Relaxed structures from a DFT study of interstitial Ga inside the layer in free-standing monolayer GaS

They can include metastable forms and reference structures, such as a clean host or a free molecule. Learned potentials proposed many of the starting structures, and made any amorphous part.

A slab (Ga73S72, net moment 1 μB), relaxed in r2SCAN+rVV10:
145
Lattice="21.4627 0 0 -10.7314 18.5873 0 0 0 21" pbc="T T F"
S -0.012 2.151 8.121
S -8.873 17.515 8.112
S 8.85 17.517 8.123
S 3.596 2.053 8.224
S 7.156 2.06 8.196
S 10.719 2.067 8.181
S 14.282 2.059 8.198
S 17.842 2.054 8.228
S -1.812 5.189 8.159
S 1.786 5.19 8.162
S 5.36 5.17 8.193
S 8.933 5.168 8.19
S 12.505 5.168 8.191
S 16.078 5.169 8.195
S -3.597 8.261 8.196
S -0.013 8.255 8.199
S 3.57 8.263 8.194
S 7.146 8.269 8.192
S 10.719 8.27 8.192
S 14.291 8.268 8.193
S -1.8 11.349 8.189
S 1.774 11.35 8.19
S -5.376 11.355 8.189
S 5.35 11.355 8.189
S 8.93 11.368 8.196
S 12.507 11.368 8.195
S -7.148 14.45 8.209
S -3.583 14.446 8.202
S -0.013 14.445 8.191
S 3.558 14.447 8.205
S 7.122 14.451 8.212
S 10.719 14.462 8.197
S -5.346 17.542 8.175
S -1.793 17.545 8.19
S 1.768 17.546 8.191
S 5.322 17.542 8.175
Ga -0.008 0.018 8.978
Ga 1.804 3.117 9.249
Ga 19.636 3.118 9.249
Ga 10.718 0.003 9.258
Ga 5.385 3.111 9.275
Ga 8.94 3.102 9.263
Ga 12.497 3.102 9.264
Ga 16.052 3.111 9.277
Ga -0.014 6.181 9.259
Ga 3.564 6.198 9.266
Ga 7.148 6.204 9.265
Ga 10.719 6.204 9.265
Ga 14.29 6.205 9.267
Ga 17.874 6.196 9.267
Ga -1.803 9.287 9.267
Ga 1.778 9.287 9.266
Ga 5.355 9.295 9.268
Ga 8.932 9.303 9.268
Ga 12.505 9.303 9.269
Ga 16.081 9.295 9.269
Ga -3.586 12.378 9.268
Ga -0.013 12.38 9.266
Ga 3.56 12.378 9.268
Ga 7.132 12.382 9.274
Ga 10.719 12.396 9.274
Ga 14.304 12.382 9.273
Ga -5.36 15.498 9.276
Ga -1.794 15.482 9.268
Ga 1.768 15.482 9.269
Ga 5.334 15.499 9.279
Ga 8.92 15.482 9.266
Ga 12.518 15.485 9.262
Ga -7.13 18.583 9.309
Ga -3.578 18.577 9.266
Ga 3.554 18.576 9.267
Ga 7.101 18.584 9.312
Ga 1.271 0.447 11.139
Ga 20.157 0.448 11.135
Ga 10.717 0.004 11.692
Ga 1.835 3.149 11.68
Ga 5.402 3.12 11.708
Ga 8.945 3.108 11.7
Ga 12.492 3.107 11.701
Ga 16.035 3.12 11.71
Ga 19.607 3.146 11.681
Ga -0.014 6.177 11.706
Ga 3.57 6.201 11.708
Ga 7.152 6.212 11.703
Ga 10.719 6.209 11.702
Ga 14.285 6.212 11.704
Ga 17.869 6.197 11.71
Ga -1.801 9.281 11.703
Ga 1.776 9.281 11.702
Ga 5.356 9.295 11.705
Ga 8.935 9.311 11.706
Ga 12.502 9.311 11.707
Ga 16.08 9.294 11.706
Ga -3.58 12.366 11.704
Ga -0.014 12.373 11.704
Ga 3.554 12.366 11.705
Ga 7.13 12.384 11.708
Ga 10.719 12.422 11.712
Ga 14.305 12.385 11.708
Ga -8.929 15.522 11.703
Ga -5.34 15.471 11.719
Ga -1.788 15.476 11.705
Ga 1.761 15.475 11.706
Ga 5.314 15.472 11.723
Ga 8.901 15.519 11.706
Ga -3.527 18.579 11.707
Ga 3.5 18.577 11.709
Ga -6.925 18.532 11.783
Ga 6.897 18.529 11.787
S -0.007 2.03 12.675
S 3.628 2.075 12.774
S 7.174 2.063 12.78
S 10.718 2.066 12.779
S 14.263 2.061 12.781
S 17.81 2.074 12.775
S -1.811 5.182 12.814
S 1.787 5.185 12.811
S 5.369 5.181 12.783
S 8.936 5.172 12.777
S 12.502 5.171 12.777
S 16.068 5.181 12.785
S -0.013 8.246 12.771
S -3.595 8.261 12.779
S 3.57 8.262 12.78
S 7.15 8.273 12.78
S 10.718 8.272 12.78
S 14.287 8.273 12.782
S -1.796 11.339 12.783
S 1.769 11.339 12.783
S -5.373 11.353 12.786
S 5.347 11.352 12.787
S 8.933 11.377 12.782
S 12.504 11.376 12.783
S -3.563 14.424 12.783
S -0.014 14.434 12.784
S 3.536 14.424 12.783
S 7.123 14.448 12.772
S -7.15 14.45 12.769
S 10.719 14.503 12.763
S -8.807 17.546 12.814
S -1.763 17.541 12.784
S 1.734 17.541 12.784
S 8.78 17.544 12.815
S -5.212 17.496 12.882
S 5.183 17.495 12.888

A slab (Ga73S72, charge +1), relaxed in r2SCAN+rVV10:
145
Lattice="21.4627 0 0 -10.7314 18.5873 0 0 0 21" pbc="T T F"
S -1.789 5.277 8.112
S -8.843 17.495 8.113
S 5.264 17.495 8.112
S 3.592 2.057 8.203
S 7.16 2.065 8.202
S 10.725 2.065 8.202
S 14.293 2.057 8.203
S 1.79 5.178 8.203
S 5.366 5.162 8.206
S 8.942 5.163 8.204
S 12.518 5.162 8.206
S 16.095 5.178 8.203
S -3.586 8.283 8.209
S 0.008 8.283 8.209
S 3.581 8.264 8.202
S 7.155 8.258 8.204
S 10.729 8.258 8.204
S 14.304 8.264 8.202
S -5.364 11.358 8.199
S -1.789 11.363 8.203
S 1.785 11.359 8.199
S 5.363 11.351 8.202
S 8.942 11.356 8.207
S 12.521 11.351 8.202
S -7.138 14.436 8.209
S 3.56 14.436 8.209
S 7.14 14.445 8.203
S 10.744 14.445 8.203
S -3.572 14.452 8.203
S -0.006 14.452 8.203
S -5.341 17.548 8.209
S -1.789 17.55 8.198
S 1.763 17.548 8.208
S 0.015 2.072 8.269
S 17.87 2.072 8.27
S 8.943 17.536 8.27
Ga -1.789 3.295 9.22
Ga -10.559 18.486 9.221
Ga 6.981 18.486 9.218
Ga 7.173 0.004 9.281
Ga 10.712 0.004 9.282
Ga 1.84 3.126 9.284
Ga 5.383 3.1 9.28
Ga 8.942 3.103 9.281
Ga 12.502 3.1 9.28
Ga 16.044 3.126 9.285
Ga -3.59 6.23 9.275
Ga 0.012 6.23 9.275
Ga 3.589 6.207 9.281
Ga 7.158 6.196 9.281
Ga 10.727 6.196 9.281
Ga 14.296 6.207 9.28
Ga -1.789 9.309 9.282
Ga 1.802 9.305 9.282
Ga 5.371 9.288 9.281
Ga 8.942 9.287 9.281
Ga 12.514 9.288 9.281
Ga 16.082 9.305 9.282
Ga -3.578 12.389 9.281
Ga 0 12.389 9.281
Ga 3.572 12.37 9.282
Ga 7.148 12.373 9.281
Ga 10.736 12.373 9.281
Ga 14.312 12.37 9.282
Ga 8.942 15.428 9.284
Ga -8.918 15.458 9.275
Ga -5.352 15.479 9.282
Ga -1.789 15.488 9.281
Ga 1.773 15.479 9.282
Ga 5.34 15.458 9.275
Ga -7.117 18.578 9.275
Ga 3.538 18.578 9.275
Ga 19.674 1.029 10.51
Ga 7.173 0.004 11.718
Ga 10.712 0.004 11.718
Ga 1.839 3.126 11.711
Ga 5.382 3.1 11.719
Ga 8.942 3.103 11.72
Ga 12.502 3.1 11.719
Ga 16.045 3.126 11.712
Ga -3.591 6.231 11.723
Ga 0.012 6.231 11.724
Ga 3.589 6.207 11.72
Ga 7.158 6.196 11.72
Ga 10.727 6.196 11.72
Ga 14.296 6.207 11.719
Ga -1.789 9.309 11.718
Ga 1.803 9.305 11.718
Ga 5.371 9.288 11.72
Ga 8.942 9.287 11.72
Ga 12.513 9.288 11.72
Ga 16.082 9.305 11.718
Ga -3.578 12.389 11.72
Ga 0 12.389 11.72
Ga 3.572 12.37 11.718
Ga 7.149 12.373 11.72
Ga 10.736 12.373 11.72
Ga 14.312 12.37 11.718
Ga 8.942 15.428 11.711
Ga -8.917 15.457 11.724
Ga -5.352 15.479 11.718
Ga -1.789 15.488 11.719
Ga 1.773 15.479 11.718
Ga 5.339 15.458 11.724
Ga -7.115 18.578 11.723
Ga 3.538 18.578 11.723
Ga -1.789 3.303 11.774
Ga -10.551 18.481 11.776
Ga 6.973 18.483 11.773
S 0.013 2.071 12.723
S 17.871 2.071 12.724
S 8.942 17.538 12.722
S 3.591 2.057 12.795
S 7.159 2.065 12.798
S 10.725 2.065 12.798
S 14.294 2.057 12.795
S 1.789 5.177 12.795
S 5.366 5.162 12.794
S 8.942 5.163 12.797
S 12.518 5.162 12.794
S 16.095 5.177 12.795
S -3.586 8.283 12.791
S 0.008 8.283 12.791
S 3.581 8.264 12.798
S 7.155 8.258 12.797
S 10.729 8.258 12.797
S 14.304 8.264 12.798
S -5.364 11.358 12.802
S -1.789 11.363 12.797
S 1.786 11.358 12.802
S 5.363 11.351 12.798
S 8.942 11.356 12.794
S 12.521 11.351 12.798
S -7.138 14.435 12.791
S 3.56 14.436 12.791
S 7.141 14.446 12.795
S 10.743 14.446 12.795
S -3.572 14.452 12.797
S -0.006 14.452 12.797
S -5.341 17.548 12.791
S 1.763 17.548 12.791
S -1.789 17.55 12.802
S -1.789 5.28 12.888
S -8.839 17.493 12.888
S 5.262 17.494 12.888

A slab (Ga73S72, charge +2, net moment 1 μB), relaxed in HSE06:
145
Lattice="21.5908 0 0 -10.7954 18.6982 0 0 0 21" pbc="T T F"
S 0.083 2.101 8.143
S -1.776 5.341 8.146
S 5.282 17.565 8.147
S 9.018 17.575 8.144
S 3.636 2.086 8.186
S 7.212 2.078 8.196
S 10.798 2.074 8.196
S 14.389 2.064 8.174
S 1.822 5.217 8.205
S 5.417 5.199 8.194
S 9.008 5.191 8.195
S 12.604 5.188 8.204
S 16.202 5.204 8.173
S -3.602 8.333 8.204
S 3.611 8.318 8.194
S 7.208 8.304 8.195
S 10.803 8.302 8.195
S 14.398 8.31 8.195
S 0.018 8.356 8.185
S -5.404 11.438 8.194
S -1.805 11.438 8.197
S 1.795 11.429 8.19
S 5.398 11.413 8.195
S 9.001 11.408 8.195
S 12.602 11.414 8.196
S -7.204 14.549 8.194
S -3.609 14.549 8.198
S -0.012 14.543 8.199
S 3.568 14.504 8.187
S 7.189 14.512 8.206
S 10.806 14.506 8.187
S -9.013 17.669 8.248
S -5.406 17.662 8.194
S -1.812 17.659 8.196
S 1.777 17.651 8.206
S 18.024 2.059 8.447
Ga -1.546 3.351 9.133
Ga 7.12 18.362 9.13
Ga 21.558 0.019 9.236
Ga 3.625 0.017 9.271
Ga 7.192 0.003 9.266
Ga 10.765 0.001 9.268
Ga 14.332 0.006 9.27
Ga 1.894 3.147 9.265
Ga 5.437 3.13 9.267
Ga 9.002 3.122 9.267
Ga 12.576 3.116 9.264
Ga 16.079 3.182 9.28
Ga 7.217 6.234 9.267
Ga 10.795 6.233 9.267
Ga 14.385 6.249 9.263
Ga 0.072 6.325 9.265
Ga 3.644 6.255 9.267
Ga 17.956 6.282 9.268
Ga 5.416 9.339 9.267
Ga 9.005 9.331 9.267
Ga 12.593 9.341 9.267
Ga -5.414 9.375 9.266
Ga -1.793 9.376 9.267
Ga 1.827 9.371 9.266
Ga 3.593 12.43 9.267
Ga 7.2 12.415 9.268
Ga 10.803 12.424 9.267
Ga -3.607 12.476 9.267
Ga -0.003 12.467 9.267
Ga 14.389 12.468 9.266
Ga 5.354 15.473 9.267
Ga 9.017 15.484 9.266
Ga -5.403 15.585 9.267
Ga -1.812 15.584 9.268
Ga 1.779 15.563 9.269
Ga 12.593 15.551 9.271
Ga 19.175 1.395 10.499
Ga 3.625 0.017 11.727
Ga 7.192 0.003 11.732
Ga 10.765 0.001 11.731
Ga 14.333 0.007 11.731
Ga 1.893 3.147 11.733
Ga 5.437 3.13 11.731
Ga 9.002 3.122 11.731
Ga 12.577 3.116 11.735
Ga 16.079 3.182 11.72
Ga 7.217 6.234 11.732
Ga 10.795 6.233 11.731
Ga 14.385 6.248 11.734
Ga 0.071 6.325 11.731
Ga 3.644 6.255 11.73
Ga 17.956 6.282 11.729
Ga 5.416 9.339 11.732
Ga 9.005 9.331 11.732
Ga 12.593 9.341 11.731
Ga -5.414 9.375 11.729
Ga -1.793 9.376 11.729
Ga 1.827 9.371 11.73
Ga 3.593 12.431 11.731
Ga 7.2 12.415 11.732
Ga 10.803 12.424 11.732
Ga -3.607 12.476 11.729
Ga -0.003 12.467 11.731
Ga 14.389 12.468 11.731
Ga 5.354 15.474 11.733
Ga 9.017 15.485 11.735
Ga -5.403 15.585 11.731
Ga -1.812 15.584 11.73
Ga 1.779 15.563 11.73
Ga 12.593 15.55 11.727
Ga 21.558 0.019 11.764
Ga -1.548 3.35 11.869
Ga 7.12 18.363 11.869
S 18.025 2.059 12.555
S 3.635 2.086 12.811
S 7.211 2.078 12.802
S 10.798 2.074 12.803
S 14.39 2.065 12.826
S 1.822 5.217 12.792
S 5.416 5.199 12.804
S 9.008 5.191 12.803
S 12.604 5.189 12.794
S 16.202 5.205 12.825
S -3.602 8.333 12.791
S 3.61 8.318 12.804
S 7.208 8.304 12.804
S 10.804 8.301 12.803
S 14.398 8.31 12.802
S 0.018 8.356 12.81
S -5.403 11.438 12.802
S -1.805 11.438 12.799
S 1.795 11.429 12.808
S 5.397 11.412 12.805
S 9.001 11.408 12.805
S 12.602 11.413 12.802
S -7.203 14.549 12.804
S -3.609 14.549 12.799
S -0.013 14.542 12.8
S 3.568 14.504 12.812
S 7.189 14.512 12.794
S 10.807 14.506 12.812
S -9.012 17.669 12.75
S -5.406 17.662 12.804
S -1.812 17.659 12.803
S 1.778 17.651 12.793
S 0.083 2.102 12.856
S -1.776 5.342 12.852
S 5.282 17.565 12.853
S 9.018 17.575 12.857

A slab (Ga73S72, net moment 1 μB), relaxed in HSE06:
145
Lattice="21.5908 0 0 -10.7954 18.6982 0 0 0 21" pbc="T T F"
S 0.001 2.164 8.122
S -8.913 17.623 8.116
S 8.912 17.623 8.116
S 3.631 2.067 8.22
S 7.211 2.074 8.187
S 10.795 2.082 8.169
S 14.38 2.075 8.185
S 17.961 2.068 8.217
S -1.808 5.215 8.159
S 1.809 5.215 8.161
S 5.404 5.202 8.187
S 8.998 5.202 8.18
S 12.592 5.203 8.179
S 16.187 5.202 8.185
S -3.604 8.311 8.185
S 0 8.301 8.191
S 3.604 8.31 8.186
S 7.202 8.32 8.183
S 10.796 8.323 8.182
S 14.389 8.32 8.182
S -5.395 11.424 8.179
S -1.797 11.417 8.178
S 1.797 11.417 8.178
S 5.395 11.424 8.178
S 8.997 11.44 8.187
S 12.594 11.44 8.187
S -7.177 14.54 8.2
S -3.592 14.534 8.192
S 0 14.532 8.178
S 3.592 14.534 8.191
S 7.176 14.539 8.199
S 10.795 14.553 8.192
S -5.365 17.649 8.166
S 5.364 17.648 8.163
S -1.791 17.653 8.177
S 1.791 17.652 8.176
Ga 0 0.017 8.955
Ga 10.795 0.005 9.235
Ga 1.83 3.129 9.245
Ga 9.006 3.124 9.244
Ga 12.585 3.124 9.243
Ga 19.761 3.13 9.243
Ga -3.596 6.234 9.25
Ga 0 6.216 9.245
Ga 7.203 6.244 9.248
Ga 10.795 6.244 9.245
Ga 14.388 6.244 9.247
Ga -1.8 9.342 9.248
Ga 1.801 9.342 9.248
Ga -5.4 9.352 9.249
Ga 5.4 9.351 9.249
Ga 12.593 9.362 9.25
Ga -3.594 12.453 9.248
Ga 0 12.454 9.245
Ga 3.594 12.453 9.247
Ga -8.983 15.576 9.25
Ga -1.791 15.576 9.246
Ga 1.791 15.576 9.245
Ga 8.982 15.575 9.25
Ga -3.586 18.69 9.246
Ga 3.587 18.689 9.244
Ga 3.642 0 9.297
Ga 17.947 0 9.294
Ga 5.431 3.131 9.261
Ga 16.161 3.131 9.258
Ga 3.597 6.234 9.251
Ga 8.998 9.362 9.25
Ga -7.187 12.459 9.255
Ga 7.187 12.459 9.254
Ga 10.796 12.474 9.258
Ga -5.377 15.593 9.258
Ga 5.377 15.593 9.257
Ga 1.304 0.449 11.135
Ga 20.29 0.451 11.137
Ga 10.796 0.007 11.693
Ga 5.447 3.14 11.718
Ga 9.012 3.13 11.704
Ga 12.579 3.129 11.703
Ga 16.144 3.14 11.715
Ga 1.857 3.177 11.697
Ga 19.735 3.177 11.696
Ga 0 6.219 11.717
Ga 3.605 6.241 11.717
Ga 10.796 6.25 11.706
Ga 17.986 6.24 11.716
Ga 7.209 6.251 11.709
Ga 14.383 6.251 11.709
Ga -1.799 9.338 11.708
Ga 1.8 9.339 11.708
Ga -5.401 9.352 11.71
Ga 5.402 9.353 11.71
Ga 9.002 9.37 11.712
Ga 12.59 9.37 11.711
Ga -3.587 12.442 11.708
Ga 0 12.448 11.706
Ga 3.588 12.442 11.707
Ga -7.185 12.462 11.713
Ga 7.186 12.462 11.713
Ga 10.796 12.502 11.719
Ga -8.961 15.616 11.713
Ga -5.355 15.565 11.726
Ga -1.784 15.57 11.707
Ga 1.784 15.57 11.706
Ga 5.356 15.566 11.725
Ga 8.962 15.615 11.713
Ga -3.528 18.692 11.712
Ga 3.53 18.691 11.71
Ga -6.937 18.643 11.795
Ga 6.938 18.64 11.793
S 0 2.048 12.667
S 3.663 2.088 12.773
S 7.233 2.077 12.777
S 10.796 2.08 12.772
S 14.359 2.076 12.775
S 17.929 2.086 12.77
S -1.811 5.224 12.817
S 1.811 5.224 12.817
S 5.416 5.215 12.782
S 9.003 5.206 12.773
S 12.589 5.205 12.772
S 16.176 5.214 12.781
S -3.605 8.315 12.777
S 0 8.301 12.77
S 3.605 8.315 12.778
S 7.206 8.326 12.777
S 10.796 8.325 12.776
S 14.385 8.325 12.776
S -5.391 11.422 12.782
S -1.792 11.409 12.778
S 1.793 11.409 12.778
S 5.392 11.422 12.782
S 8.999 11.448 12.778
S 12.592 11.448 12.779
S -7.174 14.536 12.769
S -3.568 14.512 12.778
S 0 14.522 12.777
S 3.568 14.512 12.777
S 7.174 14.536 12.769
S 10.796 14.598 12.759
S -1.755 17.647 12.779
S 1.757 17.648 12.777
S -8.825 17.652 12.813
S 8.826 17.653 12.811
S -5.217 17.6 12.884
S 5.218 17.6 12.884

A slab (Ga73S72, net moment 1 μB), relaxed in HSE06:
145
Lattice="21.5908 0 0 -10.7954 18.6982 0 0 0 21" pbc="T T F"
S 8.772 17.582 7.748
S -8.772 17.582 7.755
S 0.001 2.224 7.894
S 7.2 2.083 8.193
S 10.795 2.079 8.209
S 14.391 2.083 8.19
S -1.802 5.178 8.239
S 1.803 5.177 8.241
S 5.402 5.192 8.196
S 8.998 5.199 8.205
S 12.593 5.199 8.204
S 16.19 5.192 8.194
S -3.597 8.305 8.202
S 0 8.307 8.193
S 3.597 8.304 8.202
S 7.198 8.314 8.208
S 10.796 8.317 8.205
S 14.394 8.315 8.208
S -5.395 11.426 8.204
S -1.799 11.421 8.207
S 1.799 11.42 8.206
S 5.396 11.426 8.201
S 8.999 11.435 8.192
S 12.593 11.436 8.193
S -7.193 14.542 8.246
S -3.587 14.537 8.191
S -0.001 14.54 8.207
S 3.586 14.536 8.187
S 7.193 14.541 8.24
S -1.795 17.657 8.199
S 1.794 17.657 8.197
S 3.591 2.068 8.262
S 18.001 2.069 8.258
S 10.796 14.582 8.29
S -5.386 17.666 8.262
S 5.386 17.666 8.256
Ga 10.793 18.656 8.354
Ga -8.996 15.731 9.225
Ga 8.994 15.731 9.218
Ga -7.277 18.645 9.236
Ga 7.278 18.645 9.229
Ga 7.221 0.015 9.277
Ga 14.37 0.015 9.273
Ga -1.732 3.065 9.251
Ga 1.733 3.064 9.253
Ga 5.417 3.124 9.275
Ga 8.995 3.121 9.269
Ga 12.596 3.121 9.267
Ga 16.175 3.124 9.272
Ga 0 6.241 9.273
Ga 3.611 6.23 9.273
Ga 7.197 6.235 9.269
Ga 10.796 6.24 9.27
Ga 14.394 6.235 9.268
Ga 17.981 6.231 9.272
Ga -1.797 9.342 9.269
Ga 1.797 9.342 9.268
Ga -5.392 9.351 9.27
Ga 5.393 9.351 9.269
Ga 8.998 9.361 9.268
Ga 12.594 9.361 9.269
Ga -3.597 12.466 9.27
Ga 0 12.461 9.27
Ga 3.597 12.466 9.267
Ga 7.199 12.458 9.272
Ga 10.796 12.456 9.276
Ga 14.393 12.458 9.276
Ga -5.375 15.564 9.279
Ga -1.8 15.58 9.269
Ga 1.8 15.58 9.267
Ga 5.375 15.564 9.273
Ga 0 18.694 9.269
Ga 10.795 17.77 10.5
Ga 7.222 0.015 11.727
Ga 14.37 0.015 11.723
Ga -1.733 3.065 11.746
Ga 1.733 3.065 11.748
Ga 5.417 3.124 11.728
Ga 8.995 3.121 11.733
Ga 12.597 3.121 11.731
Ga 16.175 3.124 11.725
Ga 0 6.241 11.726
Ga 3.611 6.231 11.728
Ga 7.197 6.235 11.732
Ga 10.796 6.24 11.73
Ga 14.395 6.235 11.731
Ga 17.981 6.23 11.727
Ga -1.796 9.342 11.732
Ga 1.797 9.342 11.731
Ga -5.392 9.351 11.732
Ga 5.393 9.351 11.731
Ga 8.998 9.361 11.732
Ga 12.594 9.361 11.732
Ga -3.597 12.466 11.734
Ga 0.001 12.461 11.73
Ga 3.598 12.466 11.731
Ga 7.199 12.458 11.725
Ga 10.796 12.456 11.725
Ga 14.393 12.458 11.728
Ga -5.375 15.564 11.728
Ga -1.8 15.58 11.733
Ga 1.801 15.58 11.731
Ga 5.376 15.564 11.722
Ga 0.001 18.694 11.732
Ga -8.994 15.731 11.782
Ga 8.997 15.732 11.776
Ga -7.278 18.645 11.771
Ga 7.278 18.645 11.765
Ga 10.798 18.656 12.647
S 3.591 2.069 12.742
S 18 2.068 12.738
S 10.795 14.582 12.711
S -5.385 17.667 12.744
S 5.387 17.666 12.738
S 7.201 2.084 12.811
S 10.796 2.079 12.791
S 14.391 2.083 12.807
S -1.802 5.178 12.759
S 1.802 5.178 12.76
S 5.401 5.193 12.806
S 8.998 5.199 12.796
S 12.593 5.199 12.795
S 16.19 5.192 12.804
S -3.596 8.304 12.798
S 0.001 8.307 12.807
S 3.597 8.305 12.798
S 7.198 8.315 12.792
S 10.796 8.317 12.795
S 14.394 8.314 12.792
S -5.395 11.425 12.799
S -1.798 11.42 12.794
S 1.8 11.42 12.793
S 5.396 11.426 12.797
S 8.999 11.435 12.807
S 12.592 11.435 12.809
S -7.192 14.541 12.761
S -3.586 14.536 12.814
S 0.001 14.54 12.793
S 3.588 14.537 12.81
S 7.194 14.542 12.755
S -1.794 17.657 12.804
S 1.796 17.657 12.802
S 0 2.225 13.106
S 8.773 17.583 13.246
S -8.771 17.582 13.252

A slab (Ga73S72, charge -1), relaxed in r2SCAN+rVV10:
145
Lattice="21.4627 0 0 -10.7314 18.5873 0 0 0 21" pbc="T T F"
S 17.908 2.189 8.078
S 10.754 14.437 8.122
S -8.914 17.546 8.122
S 5.27 17.474 8.079
S 8.992 17.526 8.121
S 0.023 2.105 8.21
S 3.594 2.066 8.186
S 7.17 2.063 8.18
S 10.747 2.054 8.182
S 14.323 2.056 8.174
S -1.772 5.201 8.151
S 1.794 5.184 8.195
S 5.376 5.161 8.181
S 8.958 5.155 8.18
S 12.538 5.155 8.182
S 16.11 5.196 8.197
S 10.742 8.249 8.18
S -3.577 8.273 8.201
S 0 8.273 8.189
S 3.581 8.26 8.171
S 7.162 8.254 8.182
S 14.31 8.27 8.177
S 5.351 11.344 8.195
S 8.95 11.345 8.187
S -5.371 11.366 8.179
S -1.798 11.365 8.184
S 1.779 11.355 8.191
S 12.517 11.355 8.187
S 3.555 14.425 8.153
S 7.13 14.417 8.211
S -7.162 14.462 8.193
S -3.586 14.459 8.179
S -0.009 14.452 8.201
S 1.766 17.527 8.198
S -5.363 17.56 8.186
S -1.795 17.55 8.177
Ga 17.842 0.024 8.984
Ga 0.014 0.017 9.241
Ga 16.117 3.11 9.236
Ga 8.936 15.469 9.239
Ga 12.488 15.509 9.24
Ga 3.577 18.564 9.236
Ga -1.759 3.107 9.328
Ga 1.818 3.118 9.269
Ga 5.38 3.093 9.255
Ga 8.962 3.089 9.255
Ga 12.543 3.085 9.255
Ga -3.534 6.196 9.268
Ga -0.015 6.203 9.263
Ga 3.587 6.203 9.255
Ga 7.167 6.189 9.253
Ga 10.749 6.185 9.255
Ga 14.317 6.209 9.26
Ga -5.371 9.305 9.258
Ga -1.787 9.304 9.263
Ga 1.794 9.291 9.253
Ga 5.365 9.283 9.256
Ga 8.955 9.284 9.255
Ga 12.523 9.294 9.257
Ga -3.587 12.398 9.256
Ga -0.008 12.386 9.264
Ga 3.565 12.403 9.264
Ga 7.151 12.357 9.271
Ga 10.732 12.416 9.252
Ga 14.301 12.397 9.255
Ga -5.374 15.494 9.255
Ga -1.8 15.489 9.258
Ga 1.811 15.452 9.269
Ga 5.377 15.463 9.333
Ga -7.175 18.576 9.251
Ga -3.576 18.585 9.257
Ga -0.007 18.574 9.26
Ga 6.933 17.196 11.05
Ga 18.983 0.889 11.051
Ga 7.157 -0.001 11.692
Ga 0.049 0.053 11.657
Ga 1.838 3.136 11.702
Ga 5.39 3.094 11.691
Ga 8.972 3.087 11.692
Ga 12.568 3.071 11.691
Ga 16.166 3.094 11.675
Ga -3.55 6.23 11.716
Ga 3.596 6.208 11.69
Ga 7.172 6.186 11.69
Ga 10.757 6.178 11.692
Ga 14.324 6.205 11.693
Ga 0.013 6.253 11.709
Ga -5.38 9.318 11.693
Ga -1.791 9.315 11.7
Ga 1.795 9.291 11.684
Ga 5.366 9.274 11.691
Ga 8.96 9.276 11.691
Ga 12.523 9.293 11.693
Ga 7.146 12.333 11.703
Ga -3.595 12.403 11.695
Ga -0.019 12.385 11.701
Ga 3.535 12.353 11.71
Ga 10.729 12.413 11.697
Ga 14.294 12.404 11.689
Ga 1.772 15.45 11.718
Ga 8.922 15.424 11.655
Ga -5.384 15.497 11.689
Ga -1.816 15.491 11.693
Ga 12.475 15.516 11.695
Ga 3.615 18.531 11.675
Ga -7.172 18.581 11.697
Ga -0.001 18.572 11.693
Ga -1.706 3.355 11.779
Ga 5.181 15.291 11.781
S 8.901 17.582 12.635
S 14.367 2.033 12.733
S 16.11 5.179 12.749
S -7.178 14.471 12.749
S 1.782 17.537 12.75
S 0.063 2.14 12.772
S 3.612 2.068 12.768
S 7.179 2.065 12.767
S 10.761 2.054 12.763
S 17.97 2.185 12.761
S 12.546 5.144 12.763
S 1.811 5.204 12.771
S 5.383 5.162 12.763
S 8.963 5.153 12.764
S 7.165 8.249 12.763
S 10.745 8.241 12.767
S -3.593 8.306 12.77
S 0.012 8.309 12.777
S 3.582 8.26 12.774
S 14.308 8.27 12.773
S 1.753 11.326 12.777
S 5.343 11.321 12.773
S 8.959 11.329 12.768
S -5.383 11.378 12.771
S -1.812 11.373 12.778
S 12.515 11.357 12.762
S -0.046 14.449 12.771
S 7.122 14.369 12.772
S 10.735 14.446 12.815
S -3.602 14.463 12.771
S 5.304 17.422 12.761
S -8.929 17.557 12.816
S -5.365 17.561 12.762
S -1.795 17.552 12.774
S -1.75 5.365 12.919
S 3.42 14.323 12.922
